Relaxed structures from a DFT study of interstitial F at the (103)[010] symmetric tilt grain boundary in C11b WSi2

They can include metastable forms and reference structures, such as a clean host or a free molecule. Learned potentials proposed many of the starting structures, and made any amorphous part.

A periodic cell (FSi140W70), relaxed in r2SCAN with the first 15 atoms held:
211
Lattice="8.029 -6.1993 0 8.029 6.1993 0 0 0 28.3494" pbc="T T T"
Si 8.029 -5.702 0
W 6.423 -3.681 0
W 9.635 -3.681 0
Si 4.817 -1.635 0
Si 8.029 -1.635 0
Si 11.241 -1.635 0
Si 3.212 0.497 0
Si 6.423 0.497 0
Si 9.635 0.497 0
Si 12.846 0.497 0
W 4.817 2.518 0
W 8.029 2.518 0
W 11.241 2.518 0
Si 6.423 4.564 0
Si 9.635 4.564 0
Si 8.029 -4.106 2.023
Si 3.212 -2.024 2.018
Si 6.423 -2.024 2.019
Si 9.635 -2.024 2.019
Si 12.847 -2.024 2.019
W 1.606 0.033 2.033
W 4.818 0.033 2.034
W 8.028 0.032 2.034
W 11.239 0.033 2.033
W 14.451 0.033 2.033
Si 3.211 2.094 2.023
Si 6.424 2.094 2.022
Si 9.634 2.094 2.022
Si 12.847 2.093 2.023
Si 8.029 4.177 2.018
W 4.818 -2.45 4.038
W 8.029 -2.452 4.042
W 11.24 -2.45 4.038
Si 3.212 -0.395 4.034
Si 6.425 -0.395 4.037
Si 9.633 -0.395 4.037
Si 12.846 -0.395 4.034
Si 4.818 1.69 4.046
Si 8.029 1.691 4.048
Si 11.24 1.69 4.046
W 6.425 3.75 4.036
W 9.633 3.75 4.036
Si 8.029 5.808 4.039
Si 6.425 -4.512 4.054
Si 9.634 -4.512 4.054
W 3.219 1.257 6.049
W 12.839 1.257 6.049
Si 4.822 3.319 6.043
Si 8.029 3.317 6.045
Si 11.236 3.319 6.043
W 8.029 -4.945 6.063
Si 6.426 -2.882 6.052
Si 9.631 -2.882 6.053
Si 1.608 -0.798 6.065
Si 4.813 -0.799 6.059
Si 8.029 -0.804 6.068
Si 11.245 -0.799 6.059
Si 14.45 -0.798 6.065
W 6.424 1.259 6.056
W 9.634 1.259 6.056
Si 4.806 -3.291 8.061
Si 11.253 -3.291 8.061
W 3.217 -1.24 8.07
W 6.417 -1.219 8.064
W 9.642 -1.219 8.064
W 12.841 -1.24 8.07
Si 1.623 0.834 8.071
Si 4.824 0.826 8.065
Si 8.029 0.836 8.065
Si 11.234 0.826 8.065
Si 14.435 0.834 8.071
Si 6.42 2.909 8.086
Si 9.638 2.909 8.086
W 8.029 4.96 8.075
Si 8.029 -3.317 8.159
Si 8.029 -1.522 10
Si 8.029 -5.858 10.068
W 6.27 -3.735 10.052
W 9.787 -3.736 10.053
Si 4.796 -1.657 10.09
Si 11.261 -1.657 10.09
Si 3.229 0.402 10.097
Si 6.402 0.432 10.112
Si 9.655 0.432 10.112
Si 12.829 0.402 10.097
W 4.82 2.469 10.118
W 8.029 2.473 10.108
W 11.237 2.47 10.118
Si 6.413 4.516 10.091
Si 9.644 4.516 10.091
F 8.029 -3.635 11.244
W 1.644 -0.044 12.094
W 4.812 -0.003 12.136
W 8.029 -0.029 12.1
W 11.246 -0.003 12.136
W 14.414 -0.043 12.094
Si 6.423 2.041 12.148
Si 9.634 2.041 12.148
Si 8.029 4.12 12.145
Si 3.221 -2.093 12.157
Si 12.837 -2.093 12.157
Si 6.338 -2.017 12.187
Si 9.72 -2.016 12.188
Si 3.187 2.046 12.156
Si 12.871 2.046 12.156
Si 8.029 -4.517 12.715
W 4.796 -2.501 14.219
W 8.029 -2.52 14.224
W 11.262 -2.501 14.219
Si 3.208 -0.474 14.183
Si 6.424 -0.477 14.199
Si 9.634 -0.477 14.199
Si 12.849 -0.474 14.183
Si 4.822 1.635 14.192
Si 8.029 1.645 14.178
Si 11.237 1.635 14.192
W 6.428 3.705 14.186
W 9.629 3.705 14.186
Si 8.029 5.716 14.235
Si 6.309 -4.562 14.294
Si 9.749 -4.561 14.294
Si 3.204 -2.068 16.23
Si 6.42 -2.077 16.238
Si 9.638 -2.077 16.238
Si 12.854 -2.068 16.23
W 8.029 -0.016 16.228
Si 6.423 2.04 16.219
Si 9.634 2.04 16.219
Si 8.029 4.121 16.236
Si 8.029 -4.163 16.26
W 1.613 -0.011 16.267
W 4.822 -0.015 16.255
W 11.237 -0.015 16.256
W 14.446 -0.011 16.268
Si 3.244 2.049 16.273
Si 12.813 2.049 16.273
Si 6.423 0.411 18.25
Si 9.634 0.411 18.25
W 8.029 2.465 18.25
Si 8.029 -5.791 18.264
W 6.422 -3.73 18.265
W 9.636 -3.73 18.265
Si 4.816 -1.671 18.268
Si 8.029 -1.672 18.265
Si 11.241 -1.67 18.268
Si 3.216 0.407 18.262
Si 12.842 0.407 18.262
W 4.825 2.471 18.261
W 11.233 2.471 18.261
Si 6.424 4.526 18.271
Si 9.634 4.527 18.271
Si 4.815 -3.298 20.268
Si 8.029 -3.298 20.269
Si 11.243 -3.298 20.268
W 3.213 -1.237 20.281
W 6.424 -1.237 20.277
W 9.634 -1.237 20.277
W 12.846 -1.237 20.281
Si 1.607 0.822 20.288
Si 4.82 0.821 20.285
Si 8.029 0.821 20.282
Si 11.238 0.821 20.285
Si 14.451 0.821 20.288
Si 6.427 2.901 20.268
Si 9.631 2.901 20.268
W 8.029 4.961 20.281
W 8.029 -4.945 22.294
Si 6.423 -2.884 22.303
Si 9.635 -2.884 22.303
Si 1.606 -0.805 22.287
Si 4.818 -0.805 22.285
Si 8.029 -0.805 22.284
Si 11.24 -0.805 22.285
Si 14.452 -0.805 22.287
W 3.213 1.254 22.293
W 6.424 1.254 22.293
W 9.634 1.254 22.293
W 12.845 1.254 22.294
Si 4.818 3.315 22.304
Si 8.029 3.315 22.305
Si 11.24 3.315 22.304
Si 6.423 -4.511 24.301
Si 9.635 -4.511 24.301
W 4.818 -2.452 24.311
W 8.029 -2.452 24.31
W 11.241 -2.452 24.311
Si 3.212 -0.396 24.314
Si 6.424 -0.397 24.313
Si 9.635 -0.397 24.313
Si 12.846 -0.396 24.314
Si 4.818 1.688 24.301
Si 8.029 1.688 24.301
Si 11.241 1.688 24.301
W 6.423 3.747 24.311
W 9.635 3.747 24.311
Si 8.029 5.803 24.314
Si 8.029 -4.107 26.327
Si 3.212 -2.024 26.331
Si 6.424 -2.024 26.331
Si 9.635 -2.024 26.331
Si 12.847 -2.024 26.331
W 1.605 0.032 26.315
W 4.817 0.031 26.315
W 8.029 0.031 26.315
W 11.24 0.031 26.315
W 14.452 0.032 26.315
Si 3.212 2.093 26.327
Si 6.423 2.093 26.328
Si 9.635 2.093 26.328
Si 12.847 2.093 26.327
Si 8.029 4.175 26.331

A periodic cell (FSi140W70), relaxed in r2SCAN with the first 15 atoms held:
211
Lattice="8.029 -6.1993 0 8.029 6.1993 0 0 0 28.3494" pbc="T T T"
Si 8.029 -5.702 0
W 6.423 -3.681 0
W 9.635 -3.681 0
Si 4.817 -1.635 0
Si 8.029 -1.635 0
Si 11.241 -1.635 0
Si 3.212 0.497 0
Si 6.423 0.497 0
Si 9.635 0.497 0
Si 12.846 0.497 0
W 4.817 2.518 0
W 8.029 2.518 0
W 11.241 2.518 0
Si 6.423 4.564 0
Si 9.635 4.564 0
Si 8.03 -4.106 2.021
Si 3.213 -2.023 2.016
Si 6.425 -2.024 2.016
Si 9.636 -2.024 2.016
Si 12.847 -2.024 2.016
W 1.606 0.033 2.03
W 4.817 0.033 2.031
W 8.029 0.033 2.03
W 11.241 0.033 2.03
W 14.452 0.033 2.031
Si 3.212 2.094 2.021
Si 6.424 2.094 2.02
Si 9.636 2.094 2.02
Si 12.847 2.094 2.021
Si 8.029 4.176 2.016
Si 6.425 -4.51 4.044
Si 9.636 -4.509 4.045
W 4.82 -2.45 4.032
W 8.03 -2.45 4.032
W 11.241 -2.45 4.032
Si 3.213 -0.394 4.032
Si 6.425 -0.394 4.03
Si 9.636 -0.394 4.03
Si 12.847 -0.395 4.031
Si 4.818 1.69 4.044
Si 8.03 1.69 4.043
Si 11.242 1.69 4.043
W 6.423 3.75 4.032
W 9.636 3.749 4.031
Si 8.03 5.805 4.032
W 8.03 -4.941 6.05
Si 6.426 -2.881 6.039
Si 9.636 -2.882 6.041
W 3.213 1.259 6.05
W 6.422 1.258 6.047
W 9.636 1.257 6.044
W 12.85 1.257 6.047
Si 4.816 3.319 6.039
Si 8.029 3.319 6.037
Si 11.243 3.319 6.037
Si 1.607 -0.801 6.057
Si 4.821 -0.801 6.056
Si 8.031 -0.802 6.057
Si 11.241 -0.802 6.057
Si 14.451 -0.801 6.056
Si 4.823 -3.294 8.068
Si 8.031 -3.294 8.08
Si 11.242 -3.294 8.08
W 3.219 -1.229 8.054
W 6.426 -1.233 8.061
W 9.636 -1.235 8.061
W 12.847 -1.233 8.061
Si 1.607 0.828 8.059
Si 4.819 0.828 8.058
Si 8.028 0.825 8.051
Si 11.244 0.825 8.051
Si 14.453 0.828 8.058
Si 6.42 2.906 8.068
Si 9.636 2.906 8.066
W 8.025 4.971 8.054
Si 9.636 4.538 10.047
Si 8.027 -5.779 10.086
W 6.424 -3.723 10.093
W 9.636 -3.719 10.086
Si 4.827 -1.659 10.065
Si 8.03 -1.668 10.078
Si 11.242 -1.668 10.078
Si 3.217 0.42 10.085
Si 6.423 0.419 10.085
Si 9.636 0.416 10.073
Si 12.849 0.418 10.085
W 4.82 2.477 10.093
W 8.014 2.475 10.05
W 11.259 2.475 10.05
Si 6.416 4.54 10.065
Si 3.229 -2.06 12.045
Si 9.636 2.044 12.045
Si 8.015 4.139 12.045
Si 8.03 -4.151 12.12
Si 6.416 -2.063 12.124
Si 9.636 -2.067 12.119
Si 12.857 -2.063 12.124
W 1.608 0.022 12.053
W 4.819 -0.002 12.099
W 8.026 -0.013 12.079
W 11.248 -0.013 12.08
W 14.455 -0.003 12.099
Si 3.213 2.049 12.12
Si 6.43 2.051 12.11
Si 12.842 2.051 12.11
W 9.637 3.782 13.856
Si 9.636 -4.544 14.145
Si 9.636 -0.447 14.14
Si 8.021 1.627 14.077
Si 11.251 1.627 14.077
Si 6.409 -4.549 14.161
W 4.792 -2.485 14.186
W 8.023 -2.487 14.168
W 11.25 -2.487 14.168
Si 3.199 -0.471 14.153
Si 6.419 -0.462 14.154
Si 12.853 -0.462 14.153
Si 4.835 1.65 14.16
W 6.452 3.714 14.186
Si 8.045 5.729 14.154
F 9.634 3.051 15.716
Si 8.015 -4.15 16.199
Si 6.417 -2.086 16.201
Si 9.636 -2.087 16.193
Si 12.856 -2.086 16.201
W 1.608 -0.018 16.197
W 4.86 0.034 16.245
W 8.018 -0.031 16.24
W 11.255 -0.031 16.24
W 14.414 0.034 16.244
Si 3.228 2.049 16.199
Si 6.484 2.06 16.208
Si 12.788 2.06 16.208
Si 3.396 -1.93 16.342
Si 7.847 4.269 16.343
Si 9.637 1.708 16.622
Si 8.025 -5.78 18.241
W 9.636 -3.745 18.233
Si 3.218 0.419 18.242
Si 9.636 4.51 18.242
W 6.421 -3.727 18.252
Si 4.862 -1.654 18.305
Si 8.02 -1.695 18.256
Si 11.252 -1.694 18.256
Si 6.426 0.411 18.258
Si 12.847 0.411 18.258
W 4.823 2.472 18.252
W 8.002 2.472 18.321
W 11.271 2.472 18.32
Si 6.381 4.545 18.306
Si 9.636 0.304 18.404
Si 4.833 -3.299 20.29
Si 8.028 -3.312 20.262
Si 11.244 -3.311 20.262
W 9.636 -1.265 20.298
W 3.215 -1.236 20.277
W 6.433 -1.24 20.291
W 12.839 -1.24 20.291
Si 1.607 0.816 20.28
Si 4.819 0.82 20.287
Si 8.017 0.82 20.318
Si 11.255 0.82 20.318
Si 14.453 0.82 20.287
Si 6.41 2.9 20.29
Si 9.636 2.906 20.295
W 8.029 4.963 20.277
W 8.031 -4.95 22.293
Si 6.43 -2.887 22.314
Si 9.636 -2.898 22.316
Si 1.607 -0.806 22.287
Si 4.818 -0.808 22.289
Si 8.031 -0.81 22.302
Si 11.24 -0.81 22.302
Si 14.454 -0.808 22.289
W 3.212 1.249 22.292
W 9.636 1.249 22.308
W 6.419 1.252 22.303
W 12.852 1.252 22.303
Si 4.812 3.313 22.314
Si 8.028 3.315 22.313
Si 11.243 3.315 22.313
Si 6.427 -4.514 24.307
Si 9.636 -4.516 24.305
W 4.819 -2.454 24.314
W 8.03 -2.455 24.317
W 11.241 -2.456 24.317
Si 3.212 -0.399 24.316
Si 6.422 -0.399 24.321
Si 9.635 -0.399 24.323
Si 12.849 -0.399 24.321
Si 4.816 1.685 24.307
Si 8.028 1.687 24.309
Si 11.243 1.687 24.309
W 6.423 3.745 24.314
W 9.636 3.745 24.313
Si 8.029 5.801 24.316
Si 8.03 -4.108 26.331
Si 3.212 -2.025 26.334
Si 6.424 -2.026 26.335
Si 9.635 -2.026 26.337
Si 12.847 -2.026 26.335
W 1.605 0.03 26.314
W 4.816 0.03 26.317
W 8.028 0.03 26.318
W 11.241 0.03 26.318
W 14.453 0.03 26.316
Si 3.211 2.091 26.331
Si 6.423 2.092 26.331
Si 9.635 2.093 26.331
Si 12.848 2.092 26.331
Si 8.029 4.174 26.334

A periodic cell (FSi140W70), relaxed in r2SCAN with the first 15 atoms held:
211
Lattice="8.029 -6.1993 0 8.029 6.1993 0 0 0 28.3494" pbc="T T T"
Si 8.029 -5.702 0
W 6.423 -3.681 0
W 9.635 -3.681 0
Si 4.817 -1.635 0
Si 8.029 -1.635 0
Si 11.241 -1.635 0
Si 3.212 0.497 0
Si 6.423 0.497 0
Si 9.635 0.497 0
Si 12.846 0.497 0
W 4.817 2.518 0
W 8.029 2.518 0
W 11.241 2.518 0
Si 6.423 4.564 0
Si 9.635 4.564 0
Si 8.029 -4.101 2.022
Si 3.211 -2.018 2.018
Si 6.423 -2.018 2.017
Si 9.634 -2.018 2.017
Si 12.846 -2.018 2.018
W 1.604 0.037 2.037
W 4.816 0.037 2.036
W 8.028 0.037 2.037
W 11.239 0.037 2.036
W 14.451 0.037 2.037
Si 3.211 2.098 2.022
Si 6.423 2.099 2.022
Si 9.634 2.098 2.022
Si 12.846 2.098 2.022
Si 8.029 4.181 2.018
Si 6.424 -4.502 4.048
Si 9.634 -4.502 4.048
W 4.818 -2.442 4.04
W 8.028 -2.442 4.04
W 11.239 -2.442 4.04
Si 3.211 -0.386 4.035
Si 6.423 -0.386 4.035
Si 9.634 -0.386 4.035
Si 12.846 -0.386 4.035
Si 4.817 1.698 4.048
Si 8.029 1.698 4.049
Si 11.241 1.698 4.048
W 6.423 3.757 4.04
W 9.634 3.757 4.04
Si 8.028 5.813 4.036
Si 6.425 -2.87 6.043
Si 9.631 -2.87 6.043
Si 4.816 3.329 6.044
Si 8.028 3.33 6.045
Si 11.24 3.329 6.044
W 8.028 -4.931 6.059
Si 1.605 -0.791 6.064
Si 4.818 -0.79 6.062
Si 8.028 -0.79 6.063
Si 11.238 -0.79 6.062
Si 14.451 -0.791 6.064
W 3.209 1.268 6.057
W 6.423 1.268 6.058
W 9.634 1.268 6.058
W 12.847 1.268 6.057
Si 4.83 -3.278 8.074
Si 8.028 -3.282 8.086
Si 11.227 -3.278 8.074
W 3.214 -1.221 8.07
W 6.426 -1.218 8.075
W 9.631 -1.218 8.075
W 12.843 -1.221 8.07
Si 1.604 0.839 8.064
Si 4.813 0.838 8.059
Si 8.028 0.844 8.063
Si 11.243 0.838 8.059
Si 14.452 0.839 8.064
Si 6.424 2.918 8.082
Si 9.632 2.919 8.082
W 8.028 4.981 8.072
Si 8.028 -5.762 10.095
W 6.423 -3.709 10.097
W 9.633 -3.709 10.097
Si 4.821 -1.653 10.082
Si 8.028 -1.654 10.086
Si 11.235 -1.653 10.082
Si 3.206 0.431 10.09
Si 6.426 0.423 10.087
Si 9.63 0.423 10.087
Si 12.85 0.431 10.089
W 4.802 2.492 10.079
W 8.028 2.491 10.096
W 11.254 2.492 10.079
Si 6.413 4.555 10.071
Si 9.643 4.555 10.071
Si 6.275 2.064 12.043
Si 9.781 2.064 12.042
Si 8.028 -4.148 12.137
Si 6.431 -2.072 12.128
Si 9.625 -2.072 12.128
Si 3.227 -2.042 12.12
Si 12.829 -2.042 12.12
W 1.609 0.011 12.095
W 4.808 -0.004 12.087
W 8.028 0.019 12.106
W 11.248 -0.004 12.086
W 14.447 0.011 12.095
Si 3.198 2.054 12.131
Si 12.858 2.054 12.131
Si 8.028 4.226 12.073
Si 8.028 2.086 13.536
Si 6.346 -0.543 14.138
Si 9.712 -0.543 14.138
Si 6.423 -4.56 14.175
Si 9.635 -4.56 14.175
W 4.809 -2.508 14.171
W 8.029 -2.513 14.185
W 11.248 -2.509 14.171
Si 3.23 -0.428 14.159
Si 12.827 -0.429 14.159
Si 4.856 1.655 14.173
Si 11.201 1.655 14.173
W 6.376 3.792 14.156
W 9.681 3.792 14.156
Si 8.028 5.775 14.171
F 8.031 1.238 14.931
Si 8.029 -4.177 16.219
Si 6.446 -2.104 16.24
Si 9.611 -2.104 16.24
Si 3.252 -2.043 16.213
Si 12.806 -2.043 16.213
W 1.62 -0.017 16.238
W 4.872 -0.004 16.208
W 11.186 -0.004 16.208
W 14.439 -0.017 16.238
Si 3.211 2.029 16.209
Si 12.846 2.029 16.209
Si 8.029 4.105 16.177
Si 6.314 2.136 16.316
Si 9.744 2.137 16.316
W 8.029 -0.168 16.411
Si 8.029 -5.802 18.242
W 8.029 2.451 18.229
W 6.412 -3.763 18.255
W 9.646 -3.763 18.255
Si 4.828 -1.683 18.265
Si 8.029 -1.717 18.307
Si 11.23 -1.684 18.266
Si 3.214 0.405 18.251
Si 6.433 0.376 18.262
Si 9.625 0.376 18.263
Si 12.844 0.405 18.251
W 4.799 2.468 18.261
W 11.26 2.468 18.262
Si 6.426 4.524 18.255
Si 9.632 4.524 18.255
Si 4.833 -3.309 20.275
Si 8.03 -3.32 20.266
Si 11.226 -3.308 20.275
W 6.413 -1.25 20.296
W 9.646 -1.25 20.296
W 3.216 -1.25 20.267
W 12.843 -1.25 20.268
Si 1.607 0.803 20.279
Si 4.816 0.809 20.287
Si 8.029 0.808 20.287
Si 11.243 0.81 20.287
Si 14.452 0.803 20.279
Si 6.417 2.889 20.26
Si 9.641 2.889 20.261
W 8.029 4.94 20.264
W 8.029 -4.962 22.291
Si 6.426 -2.896 22.308
Si 9.633 -2.896 22.308
Si 1.606 -0.816 22.28
Si 4.815 -0.816 22.287
Si 8.029 -0.818 22.287
Si 11.244 -0.816 22.287
Si 14.452 -0.816 22.28
W 3.211 1.242 22.293
W 6.423 1.246 22.289
W 9.636 1.246 22.289
W 12.847 1.242 22.293
Si 4.818 3.304 22.301
Si 8.029 3.305 22.3
Si 11.241 3.304 22.301
Si 6.425 -4.52 24.3
Si 9.634 -4.52 24.3
W 4.817 -2.459 24.31
W 8.029 -2.46 24.313
W 11.242 -2.459 24.31
Si 3.211 -0.404 24.313
Si 6.424 -0.403 24.314
Si 9.635 -0.403 24.314
Si 12.848 -0.404 24.313
Si 4.817 1.681 24.299
Si 8.03 1.681 24.299
Si 11.242 1.681 24.299
W 6.423 3.74 24.307
W 9.635 3.74 24.308
Si 8.029 5.794 24.311
Si 8.029 -4.111 26.327
Si 3.212 -2.029 26.33
Si 6.423 -2.029 26.33
Si 9.636 -2.029 26.33
Si 12.848 -2.029 26.33
W 1.606 0.027 26.314
W 4.817 0.027 26.313
W 8.029 0.028 26.315
W 11.241 0.027 26.313
W 14.453 0.026 26.314
Si 3.212 2.088 26.326
Si 6.424 2.088 26.326
Si 9.635 2.088 26.326
Si 12.847 2.088 26.326
Si 8.03 4.171 26.33

A slab (FSi140W70), relaxed in r2SCAN with the first 15 atoms held:
211
Lattice="8.029 -6.1993 0 8.029 6.1993 0 0 0 39.41" pbc="T T F"
Si 8.028 -5.709 20.717
W 6.422 -3.69 20.716
W 9.634 -3.69 20.716
Si 4.816 -1.646 20.717
Si 8.028 -1.646 20.717
Si 11.24 -1.646 20.717
Si 3.211 0.49 20.717
Si 6.422 0.49 20.717
Si 9.634 0.49 20.717
Si 12.845 0.49 20.717
W 4.816 2.509 20.716
W 8.028 2.509 20.716
W 11.24 2.509 20.716
Si 6.422 4.553 20.717
Si 9.634 4.553 20.717
Si 3.217 -0.505 6.493
Si 6.428 -0.505 6.493
Si 9.64 -0.505 6.493
Si 12.851 -0.505 6.493
Si 8.034 5.695 6.493
Si 6.421 -4.491 6.584
Si 9.632 -4.491 6.584
Si 4.815 1.708 6.584
Si 8.026 1.709 6.584
Si 11.238 1.708 6.584
W 4.821 -2.528 6.666
W 8.033 -2.528 6.666
W 11.245 -2.528 6.666
W 6.427 3.671 6.666
W 9.639 3.671 6.666
W 1.607 -0.007 8.548
W 4.819 -0.007 8.548
W 8.03 -0.007 8.548
W 11.242 -0.007 8.548
W 14.453 -0.007 8.548
Si 8.031 -4.149 8.562
Si 3.214 -2.094 8.559
Si 6.426 -2.094 8.559
Si 9.637 -2.094 8.559
Si 12.849 -2.094 8.559
Si 3.214 2.051 8.562
Si 6.425 2.051 8.562
Si 9.637 2.051 8.562
Si 12.848 2.051 8.562
Si 8.031 4.106 8.559
Si 8.031 -5.786 10.57
W 6.425 -3.727 10.617
W 9.636 -3.727 10.617
Si 4.819 -1.663 10.594
Si 8.031 -1.663 10.594
Si 11.242 -1.663 10.594
Si 3.213 0.414 10.57
Si 6.425 0.413 10.57
Si 9.636 0.414 10.57
Si 12.848 0.414 10.57
W 4.819 2.473 10.617
W 8.03 2.473 10.617
W 11.242 2.473 10.617
Si 6.425 4.536 10.594
Si 9.636 4.536 10.594
Si 4.819 -3.304 12.606
Si 8.03 -3.304 12.606
Si 11.242 -3.304 12.606
W 3.213 -1.242 12.619
W 6.425 -1.242 12.619
W 9.636 -1.242 12.619
W 12.848 -1.242 12.619
Si 1.607 0.818 12.619
Si 4.819 0.818 12.619
Si 8.03 0.818 12.619
Si 11.242 0.818 12.619
Si 14.453 0.818 12.619
Si 6.425 2.895 12.606
Si 9.636 2.895 12.606
W 8.03 4.958 12.619
W 8.03 -4.951 14.644
Si 6.424 -2.89 14.649
Si 9.636 -2.89 14.649
Si 1.607 -0.81 14.627
Si 4.819 -0.81 14.627
Si 8.03 -0.81 14.627
Si 11.242 -0.81 14.627
Si 14.453 -0.81 14.627
W 3.213 1.249 14.644
W 6.424 1.249 14.644
W 9.636 1.249 14.644
W 12.848 1.249 14.644
Si 4.818 3.309 14.649
Si 8.03 3.309 14.649
Si 11.242 3.309 14.649
Si 6.424 -4.52 16.651
Si 9.636 -4.52 16.651
W 4.818 -2.459 16.666
W 8.03 -2.459 16.666
W 11.241 -2.459 16.666
Si 3.213 -0.404 16.666
Si 6.424 -0.404 16.667
Si 9.636 -0.404 16.667
Si 12.847 -0.404 16.666
Si 4.818 1.679 16.651
Si 8.03 1.679 16.651
Si 11.242 1.679 16.651
W 6.424 3.74 16.666
W 9.636 3.74 16.666
Si 8.03 5.795 16.667
Si 8.029 -4.114 18.688
Si 3.212 -2.033 18.689
Si 6.424 -2.033 18.69
Si 9.636 -2.033 18.69
Si 12.847 -2.033 18.689
W 1.607 0.024 18.678
W 4.819 0.024 18.677
W 8.03 0.024 18.678
W 11.242 0.024 18.677
W 14.453 0.024 18.678
Si 3.212 2.085 18.688
Si 6.424 2.085 18.688
Si 9.635 2.085 18.688
Si 12.847 2.085 18.688
Si 8.03 4.166 18.69
Si 8.027 -4.115 22.747
Si 3.21 -2.035 22.746
Si 6.421 -2.035 22.745
Si 9.633 -2.035 22.745
Si 12.844 -2.035 22.746
Si 3.21 2.084 22.747
Si 6.421 2.084 22.747
Si 9.633 2.084 22.747
Si 12.844 2.084 22.747
Si 8.027 4.164 22.745
W 1.602 0.023 22.755
W 4.814 0.022 22.754
W 8.025 0.023 22.755
W 11.237 0.023 22.754
W 14.449 0.023 22.755
Si 6.421 -4.52 24.783
Si 9.633 -4.52 24.783
W 4.815 -2.461 24.765
W 8.027 -2.46 24.765
W 11.239 -2.46 24.765
Si 3.21 -0.405 24.767
Si 6.421 -0.405 24.767
Si 9.633 -0.405 24.767
Si 12.844 -0.405 24.767
Si 4.816 1.679 24.785
Si 8.027 1.68 24.784
Si 11.238 1.679 24.785
W 6.422 3.739 24.765
W 9.633 3.738 24.765
Si 8.027 5.795 24.767
W 8.027 -4.951 26.792
Si 6.422 -2.89 26.788
Si 9.633 -2.89 26.788
Si 1.604 -0.815 26.805
Si 4.817 -0.815 26.806
Si 8.028 -0.813 26.805
Si 11.238 -0.815 26.807
Si 14.452 -0.815 26.805
W 3.211 1.248 26.791
W 6.423 1.247 26.795
W 9.632 1.247 26.795
W 12.844 1.248 26.791
Si 4.818 3.307 26.789
Si 8.028 3.307 26.79
Si 11.237 3.306 26.789
Si 4.818 -3.294 28.835
Si 8.028 -3.293 28.837
Si 11.238 -3.294 28.834
W 3.208 -1.238 28.791
W 6.426 -1.233 28.799
W 9.629 -1.233 28.799
W 12.847 -1.238 28.792
Si 1.605 0.828 28.812
Si 4.818 0.823 28.818
Si 8.028 0.822 28.822
Si 11.238 0.823 28.819
Si 14.451 0.827 28.812
Si 6.425 2.897 28.847
Si 9.632 2.896 28.848
W 8.028 4.953 28.797
Si 8.029 -5.792 30.842
W 6.428 -3.709 30.847
W 9.628 -3.709 30.846
Si 4.813 -1.664 30.848
Si 11.243 -1.664 30.849
Si 3.209 0.395 30.845
Si 12.849 0.395 30.847
Si 6.42 4.547 30.842
Si 9.638 4.548 30.841
Si 8.027 -1.646 30.869
Si 6.427 0.389 30.875
Si 9.629 0.389 30.878
W 4.814 2.477 30.852
W 8.027 2.46 30.904
W 11.242 2.476 30.854
W 4.804 -0.051 32.744
W 11.258 -0.052 32.745
W 1.598 -0.024 32.736
W 14.467 -0.024 32.736
Si 3.171 -2.007 32.84
Si 6.383 -2.038 32.836
Si 9.664 -2.035 32.831
Si 12.883 -2.008 32.84
Si 8.03 4.216 32.811
Si 8.029 -4.148 32.921
W 8.029 -0.02 32.925
Si 3.204 1.97 32.918
Si 6.318 2.023 32.913
Si 9.741 2.022 32.917
Si 12.858 1.968 32.923
F 8.029 -0.056 34.828
